Relaxed crystal structures

LiSi2As3 (Cc), relaxed in r2SCAN:
{"group": "Cc", "cell": {"a": 6.757, "b": 11.993, "c": 6.654, "beta": 107.92}, "sites": [["Li", "4a", 0, 0.0748, 0], ["Si", "4a", 0.0029, 0.2573, 0.5109], ["Si", "4a", 0.4755, 0.0862, 0.5081], ["As", "4a", 0.113, 0.4245, 0.3851], ["As", "4a", 0.1197, 0.1009, 0.3816], ["As", "4a", 0.124, 0.2542, 0.8918]]}

SiSb (P63/mmc), relaxed in r2SCAN:
{"group": "P6_3/mmc", "cell": {"a": 3.991, "c": 17.335}, "sites": [["Si", "4f", "1/3", "2/3", 0.1823], ["Sb", "4f", "1/3", "2/3", 0.6127]]}

BaSiAs2 (I-4m2), relaxed in r2SCAN:
{"group": "I-4m2", "cell": {"a": 3.891, "c": 13.491}, "sites": [["Ba", "2a", 0, 0, 0], ["Si", "2c", 0, 0.5, 0.25], ["As", "4e", 0, 0, 0.3557]]}

BaSiAs2 (C2/c), relaxed in r2SCAN:
{"group": "C2/c", "cell": {"a": 6.811, "b": 11.901, "c": 6.06, "beta": 117.62}, "sites": [["Ba", "4e", 0, 0.3723, 0.25], ["Si", "4e", 0, 0.9942, 0.25], ["As", "8f", 0.1791, 0.1219, 0.1047]]}

BaSiAs2 (C2/m), relaxed in r2SCAN:
{"group": "C2/m", "cell": {"a": 7.795, "b": 11.24, "c": 6.104, "beta": 122.22}, "sites": [["Ba", "4g", 0, 0.2116, 0], ["Si", "4i", 0.4834, 0, 0.7333], ["As", "4h", 0, 0.3361, 0.5], ["As", "4i", 0.231, 0, 0.8386]]}

BeSiAs2 (Pmc21), relaxed in r2SCANh:
{"group": "Pmc2_1", "cell": {"a": 3.74, "b": 6.497, "c": 6.195}, "sites": [["Be", "2a", 0, 0.3295, 0], ["Si", "2b", 0.5, 0.8359, 0.0007], ["As", "2a", 0, 0.3456, 0.3659], ["As", "2b", 0.5, 0.8215, 0.3826]]}
